Relaxed point defects in Si3N4 (P63/m)

Each is one defect in a periodic cell, named by the atoms that it adds and removes. Nearby atoms may have rearranged, and its site needn't be the most stable one. Unless it was free, the lattice is the bulk crystal's, which may come from another functional.

One interstitial Na atom (N48NaSi36, charge -1), loosely relaxed in r2SCAN:
85
Lattice="3.8028 -6.5867 5.8113 -7.6057 0 5.8113 -3.8028 -6.5867 -5.8113" pbc="T T T"
N -2.325 -4.637 -2.408
N -2.84 -8.831 -2.176
Si -1.535 -7.772 -2.164
N -6.221 -6.397 -2.185
Si -3.849 -3.939 -1.969
N -9.06 -6.818 -0.753
N -1.056 -10.929 -0.728
Si -3.622 -9.3 -0.701
N -5.187 -8.575 -0.726
N -1.62 -6.752 -0.721
Si -6.309 -5.443 -0.743
Si -1.941 -4.798 -0.661
N -5.014 -4.376 -0.721
N -1.342 -1.932 -0.722
Si -3.857 -3.91 0.522
N -7.599 -8.777 0.719
N -2.806 -8.784 0.742
N -0.029 -8.732 0.71
Si -6.012 -8.112 0.724
Si -9.006 -7.782 0.699
Si -1.439 -7.699 0.727
N -6.191 -6.402 0.711
N -3.778 -2.164 0.726
Si -2.204 -1.493 0.726
Si -0.266 -10.45 0.763
N -2.393 -4.678 0.988
Si -9.234 -5.072 1.949
N -9.092 -6.83 2.124
Si -6.066 -5.388 2.097
N -7.566 -4.434 2.053
N -4.75 -4.35 2.116
Si -2.368 -11.987 2.203
Si -5.396 -11.673 2.176
N -3.806 -10.995 2.193
N -0.983 -10.972 2.241
Si -3.599 -9.279 2.198
N -5.194 -8.575 2.182
N -1.39 -6.843 2.235
Si 1.413 -5.428 2.205
N 0.022 -4.429 2.247
Si -7.397 -2.704 2.155
Si 0.183 -2.722 2.167
N -1.365 -1.964 2.176
Si -1.546 -5.139 2.319
N -6.284 -11.204 3.582
Si -7.84 -10.441 3.634
N -2.808 -8.77 3.646
N -7.644 -8.703 3.638
Si -6.002 -8.08 3.637
Si 1.6 -8.11 3.638
N 1.462 -6.377 3.646
N -5.995 -6.328 3.635
Si -3.978 -3.913 3.589
N -6.586 -2.22 3.613
N -3.791 -2.197 3.63
Si -2.208 -1.521 3.625
Si -5.187 -1.19 3.609
N 0.03 -8.781 3.65
Si -1.367 -7.805 3.659
Na -7.97 -5.793 3.672
N -2.414 -4.636 3.717
Si -5.466 -11.676 5.003
N -3.897 -11.006 5.054
Si -3.61 -9.293 5.084
N -5.2 -8.571 5.088
N -1.412 -6.819 5.099
Si 1.395 -5.424 5.098
Si -1.596 -5.107 5.134
N -4.795 -4.351 5.087
N -0.012 -4.424 5.126
Si -7.397 -2.689 5.082
Si -6.153 -5.365 5.151
N -7.643 -4.38 5.156
N -6.302 -11.187 6.406
N -2.802 -8.765 6.525
Si -6.025 -8.104 6.54
Si -1.377 -7.776 6.539
Si -3.992 -3.895 6.542
N -6.588 -2.218 6.539
N -6.14 -6.367 6.555
N 1.459 -6.354 6.551
N -2.432 -4.63 6.559
N -5.178 -8.573 7.983
N -1.435 -6.81 7.988
N -4.83 -4.363 7.987

One interstitial Na atom (N48NaSi36, atomic moments summing to 0.4 μB), loosely relaxed in r2SCAN:
85
Lattice="3.8028 -6.5867 5.8113 -7.6057 0 5.8113 -3.8028 -6.5867 -5.8113" pbc="T T T"
N -2.385 -4.641 -2.324
N -2.85 -8.839 -2.176
Si -1.545 -7.792 -2.167
N -6.19 -6.385 -2.19
Si -3.941 -3.917 -2.116
N -1.054 -10.939 -0.738
Si -3.63 -9.304 -0.701
N -5.192 -8.574 -0.726
N -9.058 -6.803 -0.743
N -1.599 -6.758 -0.718
Si -6.247 -5.439 -0.744
N -4.866 -4.422 -0.73
N -1.353 -1.954 -0.727
Si -1.818 -4.891 -0.649
Si -3.93 -3.877 0.64
Si -0.259 -10.449 0.725
N -7.604 -8.756 0.734
N -2.804 -8.788 0.736
N -0.028 -8.735 0.71
Si -6.009 -8.107 0.726
Si -9.019 -7.768 0.705
Si -1.437 -7.714 0.73
N -6.154 -6.387 0.715
N -3.789 -2.156 0.72
Si -2.201 -1.499 0.72
N -2.441 -4.671 0.926
Si -9.265 -5.061 2.004
N -9.128 -6.823 2.142
Si -6.076 -5.392 2.111
N -7.585 -4.441 2.093
N -4.781 -4.319 2.142
Si -2.392 -12.001 2.184
Si -5.401 -11.661 2.177
N -3.806 -10.995 2.189
N -1.003 -10.969 2.2
Si -3.598 -9.281 2.193
N -5.191 -8.581 2.18
N -1.409 -6.829 2.219
Si 1.404 -5.429 2.201
N 0.002 -4.432 2.216
Si -7.397 -2.707 2.164
Si 0.175 -2.724 2.163
N -1.378 -1.976 2.172
Si -1.576 -5.122 2.288
N -6.259 -11.179 3.6
Si -7.832 -10.445 3.633
N -2.796 -8.779 3.642
N 0.014 -8.78 3.64
N -7.642 -8.699 3.64
Si -5.99 -8.093 3.636
Si 1.599 -8.115 3.634
N 1.447 -6.384 3.639
N -5.948 -6.336 3.635
Si -3.986 -3.884 3.618
N -6.587 -2.221 3.621
N -3.795 -2.175 3.633
Si -2.206 -1.515 3.625
Si -5.198 -1.173 3.619
Si -1.38 -7.78 3.653
Na -7.92 -5.875 3.651
N -2.43 -4.624 3.698
Si -5.427 -11.659 5.023
N -3.837 -11 5.066
Si -3.604 -9.282 5.085
N -5.195 -8.581 5.092
N -1.427 -6.811 5.097
Si 1.388 -5.428 5.087
Si -1.605 -5.095 5.123
N -7.633 -4.41 5.138
N -0.017 -4.426 5.116
N -4.797 -4.332 5.099
Si -7.4 -2.696 5.081
Si -6.122 -5.381 5.151
N -6.284 -11.168 6.429
N -2.792 -8.778 6.53
Si -6.022 -8.111 6.542
Si -1.39 -7.755 6.543
N 1.452 -6.362 6.54
N -6.593 -2.223 6.537
N -6.132 -6.374 6.554
N -2.436 -4.615 6.556
Si -3.996 -3.877 6.556
N -5.183 -8.59 7.985
N -1.441 -6.798 7.992
N -4.832 -4.364 7.994

One interstitial Na atom (N96NaSi72, charge +1), relaxed in r2SCAN:
169
Lattice="0 13.1734 0 11.4085 6.5867 0 -3.8028 6.5867 -11.6226" pbc="T T T"
N -2.428 8.552 -10.898
N 1.018 10.997 -10.898
N 3.805 10.977 -10.9
Si -2.213 11.655 -10.894
Si 5.394 11.656 -10.891
Si 2.422 12.016 -10.894
N -2.393 13.38 -10.898
N 5.217 13.381 -10.898
N 1.375 15.143 -10.898
Si -0.208 15.85 -10.894
Si 7.397 15.847 -10.891
N -2.788 17.587 -10.898
N 0 17.567 -10.9
N 4.823 17.579 -10.896
N 7.604 17.563 -10.9
Si 1.593 18.243 -10.894
Si -1.383 18.603 -10.891
Si 6.222 18.604 -10.894
N 1.404 19.967 -10.896
N 5.181 21.734 -10.896
Si 3.594 22.433 -10.894
N -1.412 6.379 -9.443
Si -1.59 8.104 -9.441
N 0 8.783 -9.445
N 2.785 8.763 -9.443
Si 0.209 10.5 -9.445
N -1.377 11.203 -9.443
N 6.231 11.206 -9.443
N 2.395 12.966 -9.443
Si -2.419 14.329 -9.444
Si 5.185 14.331 -9.441
Si 2.211 14.691 -9.444
N 6.59 15.348 -9.443
N -1.018 15.351 -9.443
N 3.802 15.368 -9.445
Si 4.012 17.085 -9.442
N 2.427 17.79 -9.444
N 6.196 19.553 -9.444
Si 1.382 20.916 -9.442
Si 6.015 21.278 -9.442
N 7.607 21.955 -9.445
Si 7.814 23.671 -9.441
Si -1.383 5.431 -7.989
N -2.425 8.557 -7.99
Si 3.594 9.262 -7.991
N 1.016 10.999 -7.99
N 3.803 10.979 -7.988
Si -2.212 11.656 -7.992
Si 5.395 11.656 -7.989
Si 2.421 12.016 -7.991
N -2.391 13.381 -7.99
N 5.211 13.381 -7.99
N 1.375 15.14 -7.99
Si -0.208 15.848 -7.991
Si 7.397 15.847 -7.988
N -0.001 17.565 -7.988
N 4.821 17.584 -7.99
N 7.606 17.563 -7.988
Si 1.591 18.242 -7.991
Si 6.224 18.604 -7.991
N 1.41 19.967 -7.99
N 5.178 21.729 -7.99
N 8.623 24.169 -7.99
N -1.41 6.38 -6.535
Si 1.384 7.742 -6.539
Si -1.589 8.105 -6.539
N 0.002 8.784 -6.533
N 2.783 8.768 -6.537
Si 0.208 10.499 -6.542
Si 7.814 10.497 -6.539
N -1.374 11.208 -6.534
N 6.23 11.204 -6.535
N 2.389 12.966 -6.534
Si 5.184 14.331 -6.539
Si 2.212 14.691 -6.541
N -1.015 15.346 -6.534
N 6.588 15.349 -6.535
N 3.801 15.37 -6.533
Si 4.012 17.087 -6.539
N 2.424 17.786 -6.537
N 6.202 19.553 -6.537
Si 8.988 20.917 -6.542
Si 6.013 21.277 -6.539
N 7.606 21.953 -6.533
N -0.002 4.389 -5.075
Si 1.592 5.065 -5.087
Si -1.385 5.431 -5.085
N 1.414 6.788 -5.086
N 5.172 8.555 -5.086
Si 3.591 9.262 -5.087
N 1.011 11.005 -5.077
N 3.802 10.981 -5.075
N 8.627 10.99 -5.085
Si 5.396 11.658 -5.085
Si 2.426 12.017 -5.088
N 5.204 13.38 -5.085
N 1.372 15.134 -5.077
N 8.986 15.15 -5.085
Si 7.398 15.845 -5.085
Si -0.211 15.853 -5.088
N 4.823 17.591 -5.086
N 7.609 17.563 -5.075
Si 9.194 18.237 -5.088
Si 6.226 18.606 -5.087
N 9.025 19.968 -5.077
N 2.425 4.608 -3.632
N 6.206 6.383 -3.632
Si 1.391 7.729 -3.634
Si 5.999 8.104 -3.634
N -0.002 8.757 -3.63
N 2.778 8.77 -3.632
N 7.585 8.796 -3.63
Si 0.219 10.447 -3.64
Si 7.813 10.513 -3.633
N 6.235 11.215 -3.633
N 2.365 12.976 -3.62
N 9.987 12.966 -3.633
Si 5.198 14.324 -3.633
Si 2.251 14.726 -3.64
Si 9.806 14.683 -3.633
N -1.012 15.32 -3.62
N 6.595 15.339 -3.633
N 3.825 15.38 -3.63
Si 4.019 17.1 -3.634
N 10.055 17.81 -3.62
Si 8.938 20.933 -3.64
Na 0 13.173 -2.894
Si -0.219 2.727 -2.17
N 0.002 4.416 -2.181
Si 1.602 5.077 -2.178
Si 6.211 5.436 -2.178
N 1.422 6.794 -2.178
N 5.173 8.545 -2.178
Si 3.596 9.248 -2.177
N 1.013 11.026 -2.19
N 3.824 10.964 -2.181
N 8.63 10.99 -2.179
Si 5.41 11.656 -2.177
Si 2.471 12 -2.17
Si 10.017 12.031 -2.177
N 5.203 13.378 -2.178
N 1.354 15.124 -2.19
N 8.984 15.152 -2.178
Si 7.389 15.833 -2.177
N 4.814 17.594 -2.178
N 7.583 17.553 -2.181
Si 9.156 18.207 -2.171
N 9.042 19.957 -2.19
Si 4.011 3.915 -0.725
N 2.423 4.61 -0.726
N 6.204 6.38 -0.726
Si 1.385 7.743 -0.725
Si 8.982 7.743 -0.722
Si 6.013 8.102 -0.725
N 0.003 8.784 -0.735
N 2.782 8.77 -0.726
N 7.606 8.779 -0.735
N 10.397 8.754 -0.733
Si 0.212 10.494 -0.723
Si 7.818 10.498 -0.723
N 6.237 11.205 -0.725
N 2.383 12.965 -0.734
N 9.994 12.972 -0.725
Si 5.183 14.328 -0.723
Si 2.215 14.696 -0.722
Si 9.817 14.695 -0.723
N 6.586 15.343 -0.724
N 3.8 15.37 -0.735
N 10.037 17.8 -0.734

One interstitial Ag atom (AgN48Si36, charge +1), relaxed in r2SCAN:
85
Lattice="3.8028 -6.5867 5.8113 -7.6057 0 5.8113 -3.8028 -6.5867 -5.8113" pbc="T T T"
N -2.789 -8.763 -2.191
N -6.213 -6.384 -2.192
N -2.44 -4.605 -2.19
N -1.043 -10.982 -0.743
Si -3.602 -9.252 -0.737
N -5.184 -8.553 -0.738
N -9.01 -6.784 -0.743
N -1.427 -6.786 -0.735
Si -6.231 -5.434 -0.738
Si -1.609 -5.066 -0.737
N -4.834 -4.414 -0.736
N -1.392 -1.987 -0.744
Si -0.224 -10.491 0.718
N -7.616 -8.777 0.712
N -2.794 -8.761 0.716
N -0.015 -8.778 0.712
Si -6.023 -8.104 0.712
Si -8.994 -7.739 0.719
Si -1.396 -7.737 0.715
N -6.208 -6.381 0.714
N -2.441 -4.611 0.715
Si -4.026 -3.912 0.714
N -3.814 -2.195 0.712
Si -2.226 -1.521 0.717
Si -2.43 -12.021 2.169
Si -5.386 -11.638 2.153
N -3.805 -10.97 2.168
N -1.03 -11.004 2.163
Si -3.604 -9.252 2.166
N -5.195 -8.565 2.165
N -9.036 -6.786 2.165
N -1.413 -6.788 2.167
Si -6.23 -5.434 2.164
Si 1.349 -5.418 2.152
Si -9.215 -5.064 2.17
Si -1.61 -5.067 2.165
N -7.617 -4.399 2.168
N -4.839 -4.401 2.167
N -0.02 -4.384 2.168
Si -7.407 -2.696 2.152
Si 0.202 -2.667 2.169
N -1.379 -1.963 2.162
N -6.257 -11.203 3.62
Si -0.233 -10.514 3.62
Si -7.85 -10.431 3.618
N -2.806 -8.75 3.619
N -0.044 -8.795 3.618
N -7.615 -8.744 3.618
Si 1.534 -8.154 3.617
Si -6.014 -8.092 3.616
Si -9.009 -7.721 3.621
Si -1.41 -7.735 3.618
N -6.194 -6.375 3.617
N 1.408 -6.39 3.619
N -2.443 -4.628 3.619
Si -4.019 -3.925 3.618
N -6.593 -2.16 3.619
N -3.786 -2.212 3.617
Si -2.203 -1.518 3.619
Si -5.13 -1.166 3.618
Si -5.381 -11.633 5.087
N -3.802 -10.966 5.072
Si -3.604 -9.249 5.07
N -5.195 -8.562 5.071
N -1.414 -6.79 5.073
Si -6.228 -5.435 5.069
Si 1.343 -5.416 5.086
Si -1.613 -5.068 5.071
N -7.615 -4.403 5.072
N -4.837 -4.401 5.071
N -0.025 -4.383 5.072
Si -7.404 -2.702 5.086
N -6.244 -11.2 6.522
N -2.799 -8.75 6.528
Si -6.031 -8.108 6.52
Si -1.387 -7.741 6.521
N -6.197 -6.381 6.527
N 1.4 -6.38 6.52
N -2.448 -4.622 6.528
Si -4.027 -3.902 6.519
N -6.598 -2.171 6.521
N -5.197 -8.573 7.98
N -1.402 -6.787 7.981
N -4.846 -4.392 7.98
Ag -3.815 -6.584 9.487

One interstitial Ag atom (AgN48Si36, charge +3), loosely relaxed in r2SCAN:
85
Lattice="3.8028 -6.5867 5.8113 -7.6057 0 5.8113 -3.8028 -6.5867 -5.8113" pbc="T T T"
N -2.863 -8.88 -2.195
Si -1.549 -7.865 -2.19
N -6.151 -6.38 -2.198
N -2.458 -4.547 -2.192
N -1.056 -10.968 -0.753
Si -6.189 -5.444 -0.757
Si -3.641 -9.316 -0.717
N -5.198 -8.596 -0.746
N -9.058 -6.796 -0.743
N -1.603 -6.814 -0.734
Si -1.731 -5.029 -0.677
N -4.835 -4.369 -0.737
N -1.386 -2.009 -0.741
Si -0.27 -10.467 0.693
N -2.803 -8.811 0.712
N -0.027 -8.753 0.709
Si -5.994 -8.129 0.709
Si -9.023 -7.757 0.686
Si -1.437 -7.762 0.744
N -6.086 -6.399 0.691
Si -4.026 -3.831 0.696
N -3.809 -2.136 0.683
Si -2.201 -1.504 0.708
N -7.608 -8.73 0.753
N -2.469 -4.571 0.759
N -7.589 -4.447 2.043
N -5.191 -8.639 2.15
Si -5.988 -5.448 2.087
Si -9.346 -5.023 2.099
N -0.014 -4.445 2.131
Si 0.162 -2.724 2.142
Si -2.405 -12.032 2.162
Si -5.413 -11.66 2.17
N -3.805 -11.015 2.188
N -1.038 -10.968 2.158
Si -3.593 -9.298 2.175
N -9.212 -6.813 2.163
N -1.469 -6.797 2.168
Si 1.41 -5.448 2.186
Si -1.626 -5.084 2.187
N -4.79 -4.289 2.163
Si -7.395 -2.667 2.162
N -1.393 -1.996 2.154
N -6.24 -11.181 3.614
Si -7.827 -10.497 3.625
Si -0.262 -10.452 3.61
N -2.801 -8.789 3.626
N -7.637 -8.743 3.629
N -0.026 -8.747 3.618
Si -5.947 -8.187 3.624
Si 1.586 -8.116 3.624
Si -1.429 -7.73 3.629
N -5.699 -6.41 3.628
N 1.429 -6.393 3.625
Ag -7.755 -5.983 3.615
N -2.428 -4.6 3.631
Si -3.973 -3.849 3.629
N -6.584 -2.225 3.617
N -3.797 -2.148 3.616
Si -2.196 -1.512 3.614
Si -5.203 -1.152 3.61
Si -5.421 -11.66 5.05
N -3.802 -11.017 5.098
Si -3.587 -9.287 5.082
N -5.198 -8.652 5.1
N -1.47 -6.79 5.074
Si 1.386 -5.448 5.073
Si -1.63 -5.08 5.087
N -0.022 -4.44 5.091
N -4.77 -4.301 5.101
Si -7.401 -2.668 5.066
Si -5.982 -5.45 5.162
N -7.584 -4.447 5.178
N -6.29 -11.17 6.471
N -2.789 -8.779 6.528
Si -6.012 -8.15 6.539
Si -1.416 -7.718 6.523
N 1.444 -6.379 6.522
N -2.431 -4.595 6.54
N -6.6 -2.215 6.524
N -6.097 -6.415 6.553
Si -3.984 -3.858 6.569
N -5.199 -8.626 7.992
N -1.451 -6.792 7.98
N -4.835 -4.376 7.984

One interstitial Ag atom (AgN48Si36, charge -1), loosely relaxed in r2SCAN:
85
Lattice="3.8028 -6.5867 5.8113 -7.6057 0 5.8113 -3.8028 -6.5867 -5.8113" pbc="T T T"
N -2.801 -8.747 -2.182
N -6.172 -6.378 -2.182
N -2.435 -4.641 -2.182
N -1.053 -10.98 -0.741
Si -3.603 -9.252 -0.73
N -5.185 -8.553 -0.736
N -8.976 -6.77 -0.736
N -1.418 -6.802 -0.734
Si -6.21 -5.433 -0.731
Si -1.599 -5.083 -0.729
N -4.813 -4.415 -0.735
N -1.373 -2.016 -0.743
Si -0.223 -10.507 0.71
N -7.603 -8.768 0.706
N -2.795 -8.755 0.72
N -0.019 -8.789 0.705
Si -6.01 -8.101 0.717
Si -8.987 -7.729 0.709
Si -1.393 -7.743 0.719
N -6.183 -6.381 0.719
N -2.433 -4.632 0.721
Si -4.009 -3.924 0.717
N -3.787 -2.213 0.7
Si -2.199 -1.53 0.708
Si -2.424 -12.029 2.168
Si -5.384 -11.65 2.184
N -3.785 -10.969 2.166
N -1.017 -11.002 2.169
Si -3.59 -9.257 2.178
N -5.169 -8.539 2.168
N -9.02 -6.796 2.171
N -1.431 -6.794 2.169
Si -6.22 -5.441 2.177
Si 1.358 -5.423 2.178
Si -9.203 -5.066 2.169
Si -1.604 -5.069 2.18
N -7.607 -4.416 2.165
N -4.81 -4.431 2.167
N -0.023 -4.379 2.168
Si -7.392 -2.692 2.183
Si 0.213 -2.67 2.17
N -1.378 -1.97 2.17
N -6.115 -11.003 3.644
Si -7.813 -10.514 3.618
Si -0.207 -10.501 3.621
N -7.609 -8.781 3.629
N -2.78 -8.757 3.631
N -0.003 -8.788 3.627
Si -6.012 -8.125 3.628
Si 1.601 -8.107 3.616
Si -8.989 -7.748 3.623
Si -1.37 -7.735 3.628
N -6.194 -6.392 3.63
N 1.204 -6.384 3.634
N -2.44 -4.614 3.632
Si -4.033 -3.902 3.629
N -6.471 -2.386 3.642
N -3.807 -2.193 3.629
Si -2.221 -1.519 3.621
Si -5.211 -1.142 3.613
Si -5.368 -11.623 5.082
N -3.774 -10.966 5.101
Si -3.577 -9.247 5.092
N -5.161 -8.538 5.09
N -1.428 -6.789 5.086
Si -6.22 -5.456 5.09
Si 1.346 -5.428 5.078
Si -1.612 -5.062 5.09
N -7.61 -4.426 5.101
N -4.815 -4.438 5.089
N -0.022 -4.377 5.096
Si -7.381 -2.717 5.08
N -6.245 -11.22 6.522
Si -6.028 -8.135 6.534
Si -1.346 -7.741 6.531
N 1.435 -6.388 6.517
Si -4.03 -3.891 6.533
N -6.595 -2.158 6.521
N -2.761 -8.761 6.551
N -6.207 -6.401 6.551
N -2.438 -4.6 6.55
N -5.261 -8.73 7.966
N -1.192 -6.779 7.959
N -4.926 -4.261 7.968
Ag -3.791 -6.589 8.906

One interstitial Ag atom (AgN48Si36, charge -3), loosely relaxed in r2SCAN:
85
Lattice="3.8028 -6.5867 5.8113 -7.6057 0 5.8113 -3.8028 -6.5867 -5.8113" pbc="T T T"
N -2.81 -8.733 -2.16
N -6.161 -6.38 -2.173
N -2.429 -4.65 -2.175
N -1.073 -11.002 -0.742
Si -3.612 -9.248 -0.725
N -5.193 -8.543 -0.74
N -9.033 -6.757 -0.75
N -1.423 -6.823 -0.739
Si -6.215 -5.434 -0.727
Si -1.598 -5.11 -0.717
N -4.801 -4.438 -0.731
N -1.364 -2.038 -0.743
N -7.593 -8.701 0.635
Si -0.232 -10.519 0.694
N -0.026 -8.8 0.712
N -2.805 -8.738 0.723
Si -6.01 -8.068 0.709
Si -9.013 -7.71 0.686
Si -1.389 -7.745 0.719
N -6.184 -6.355 0.732
N -2.415 -4.636 0.731
Si -3.994 -3.927 0.718
N -3.772 -2.213 0.673
Si -2.172 -1.546 0.722
Si -5.343 -11.62 2.149
Si -2.435 -12.039 2.178
N -1.011 -11.026 2.165
N -3.757 -10.931 2.174
Si -3.592 -9.225 2.186
N -5.178 -8.527 2.168
N -9.011 -6.787 2.17
N -1.445 -6.798 2.165
Si -6.238 -5.402 2.19
Si -1.543 -5.058 2.192
Si -9.175 -5.041 2.166
N -7.603 -4.356 2.164
N -4.797 -4.443 2.152
N 0.06 -4.441 2.223
Si 0.262 -2.733 2.189
N -1.369 -2.016 2.185
Si -7.332 -2.544 2.279
Si -7.872 -10.626 3.528
Si -5.424 -1.116 3.545
N -6.127 -11.052 3.609
Si -0.212 -10.537 3.617
N -7.607 -8.819 3.639
N -0.045 -8.831 3.63
N -2.793 -8.738 3.638
Si -6.034 -8.134 3.638
Si -8.975 -7.774 3.614
Si -1.37 -7.726 3.626
N -6.202 -6.39 3.633
N -2.435 -4.576 3.621
Si -4.065 -3.861 3.617
N -3.866 -2.151 3.581
Si -2.262 -1.533 3.611
Si 1.542 -8.143 3.653
N 1.091 -6.467 3.734
N -6.369 -2.642 3.774
Si -5.379 -11.626 5.063
N -3.776 -10.967 5.091
Si -3.57 -9.247 5.11
N -5.167 -8.561 5.097
N -1.467 -6.772 5.069
Si -6.203 -5.468 5.118
Si 1.324 -5.459 5.101
Si -1.63 -5.043 5.083
N -4.772 -4.479 5.087
N -0.03 -4.376 5.132
Si -7.381 -2.778 5.123
N -7.622 -4.477 5.172
N -6.24 -11.204 6.517
N -2.726 -8.765 6.542
Si -1.323 -7.716 6.512
N 1.47 -6.403 6.544
N -2.439 -4.548 6.547
Si -4.031 -3.815 6.496
N -6.638 -2.115 6.531
Si -6.029 -8.14 6.551
N -6.187 -6.424 6.553
N -1.081 -6.706 7.877
N -5.04 -3.953 7.852
N -5.28 -8.713 8.006
Si -5.982 -5.481 8.069
Ag -3.799 -6.591 8.703

One interstitial Ag atom (AgN48Si36, charge -2, atomic moments summing to 0.5 μB), loosely relaxed in r2SCAN:
85
Lattice="3.8028 -6.5867 5.8113 -7.6057 0 5.8113 -3.8028 -6.5867 -5.8113" pbc="T T T"
N -2.802 -8.756 -2.17
N -6.161 -6.379 -2.178
N -2.439 -4.645 -2.178
N -1.046 -10.997 -0.755
Si -3.611 -9.255 -0.727
N -5.191 -8.552 -0.74
N -8.956 -6.751 -0.698
N -1.445 -6.805 -0.73
Si -6.212 -5.435 -0.73
Si -1.603 -5.088 -0.722
N -4.807 -4.422 -0.73
N -1.366 -2.02 -0.743
Si -0.233 -10.517 0.708
N -2.8 -8.756 0.723
N -0.031 -8.801 0.706
N -7.591 -8.741 0.699
Si -6.004 -8.09 0.715
Si -8.987 -7.725 0.714
Si -1.395 -7.743 0.722
N -6.163 -6.372 0.722
N -2.415 -4.625 0.733
Si -3.995 -3.922 0.72
N -3.776 -2.211 0.683
Si -2.181 -1.536 0.716
N -7.614 -4.424 2.147
Si -2.434 -12.035 2.176
Si -5.381 -11.645 2.173
N -3.783 -10.958 2.178
N -1.024 -11.009 2.17
Si -3.591 -9.251 2.184
N -5.168 -8.532 2.171
N -9.036 -6.799 2.184
N -1.445 -6.799 2.17
Si -6.21 -5.426 2.172
Si -9.207 -5.071 2.17
Si -1.553 -5.062 2.188
N -4.803 -4.422 2.163
N 0.056 -4.441 2.185
Si -7.397 -2.695 2.195
Si 0.242 -2.728 2.175
N -1.37 -2.007 2.179
N -6.136 -11.025 3.641
Si -7.813 -10.473 3.613
Si -0.213 -10.513 3.621
N -2.781 -8.755 3.635
N -0.021 -8.806 3.627
Si -6.003 -8.102 3.634
Si 1.578 -8.122 3.631
Si -9.003 -7.748 3.632
Si -1.371 -7.73 3.628
N -6.176 -6.376 3.618
N -2.433 -4.583 3.626
Si -4.046 -3.863 3.63
N -3.859 -2.15 3.62
Si -2.251 -1.528 3.616
Si -5.347 -1.068 3.598
N -7.597 -8.748 3.657
N 1.141 -6.431 3.709
N -6.464 -2.476 3.653
Si -5.372 -11.625 5.086
N -3.774 -10.964 5.097
Si -3.571 -9.248 5.097
N -5.16 -8.551 5.09
N -1.462 -6.784 5.078
Si -6.225 -5.452 5.09
Si 1.338 -5.444 5.092
Si -1.62 -5.054 5.088
N -7.621 -4.438 5.107
N -4.81 -4.433 5.097
N -0.025 -4.38 5.12
Si -7.381 -2.734 5.084
N -6.25 -11.213 6.526
Si -6.039 -8.14 6.53
Si -1.335 -7.733 6.522
N -6.261 -6.428 6.501
N 1.465 -6.393 6.536
N -2.434 -4.57 6.547
Si -4.026 -3.859 6.533
N -6.597 -2.161 6.52
N -2.754 -8.768 6.557
N -1.129 -6.746 7.904
N -5.279 -8.744 7.974
Si -6.065 -5.523 8.014
N -4.938 -4.124 7.968
Ag -3.799 -6.594 8.699

One interstitial Ag atom (AgN48Si36, charge +2, atomic moments summing to 0.8 μB), loosely relaxed in r2SCAN:
85
Lattice="3.8028 -6.5867 5.8113 -7.6057 0 5.8113 -3.8028 -6.5867 -5.8113" pbc="T T T"
N -2.866 -8.886 -2.194
Si -1.554 -7.869 -2.19
N -6.15 -6.378 -2.196
N -2.451 -4.547 -2.192
N -1.052 -10.972 -0.751
Si -6.192 -5.438 -0.756
Si -3.643 -9.326 -0.715
N -5.197 -8.592 -0.744
N -9.06 -6.793 -0.741
N -1.622 -6.819 -0.728
Si -1.718 -5.035 -0.684
N -4.83 -4.369 -0.739
N -1.387 -2.003 -0.742
Si -0.265 -10.464 0.695
N -2.807 -8.816 0.716
N -0.03 -8.75 0.704
Si -6 -8.126 0.71
Si -9.032 -7.757 0.69
Si -1.442 -7.765 0.742
N -6.088 -6.394 0.693
Si -4.02 -3.825 0.693
N -3.807 -2.137 0.687
Si -2.208 -1.505 0.709
N -7.612 -8.725 0.752
N -2.463 -4.571 0.755
N -5.192 -8.64 2.149
Si -5.997 -5.435 2.09
Si -9.332 -5.028 2.105
N -7.589 -4.438 2.063
N -0.016 -4.445 2.127
Si 0.16 -2.728 2.141
Si -2.407 -12.028 2.162
Si -5.407 -11.657 2.17
N -3.805 -11.016 2.191
N -1.033 -10.973 2.159
Si -3.595 -9.306 2.176
N -9.23 -6.815 2.159
N -1.474 -6.799 2.169
Si 1.404 -5.444 2.185
Si -1.623 -5.084 2.185
N -4.787 -4.287 2.161
Si -7.396 -2.666 2.162
N -1.392 -1.991 2.155
N -6.241 -11.183 3.615
Si -7.827 -10.493 3.626
Si -0.255 -10.447 3.608
N -2.802 -8.788 3.626
N -7.636 -8.747 3.627
N -0.026 -8.748 3.611
Si -5.949 -8.191 3.624
Si 1.578 -8.117 3.622
Si -1.424 -7.736 3.628
N -5.676 -6.409 3.625
N 1.429 -6.391 3.623
Ag -7.731 -6.047 3.613
N -2.431 -4.602 3.63
Si -3.972 -3.844 3.628
N -6.585 -2.218 3.618
N -3.796 -2.146 3.623
Si -2.198 -1.51 3.615
Si -5.199 -1.15 3.613
Si -5.415 -11.655 5.053
N -3.8 -11.014 5.101
Si -3.587 -9.289 5.083
N -5.197 -8.65 5.101
N -1.472 -6.792 5.074
Si 1.38 -5.444 5.073
Si -1.625 -5.08 5.086
N -0.025 -4.442 5.087
N -4.77 -4.299 5.101
Si -7.404 -2.671 5.065
Si -5.991 -5.44 5.157
N -7.584 -4.442 5.159
N -6.281 -11.165 6.475
N -2.787 -8.777 6.529
Si -6.019 -8.148 6.537
Si -1.407 -7.723 6.524
N -6.1 -6.409 6.549
N 1.443 -6.378 6.523
N -2.433 -4.596 6.54
N -6.604 -2.218 6.522
Si -3.985 -3.852 6.569
N -5.198 -8.615 7.99
N -1.453 -6.792 7.981
N -4.835 -4.379 7.984
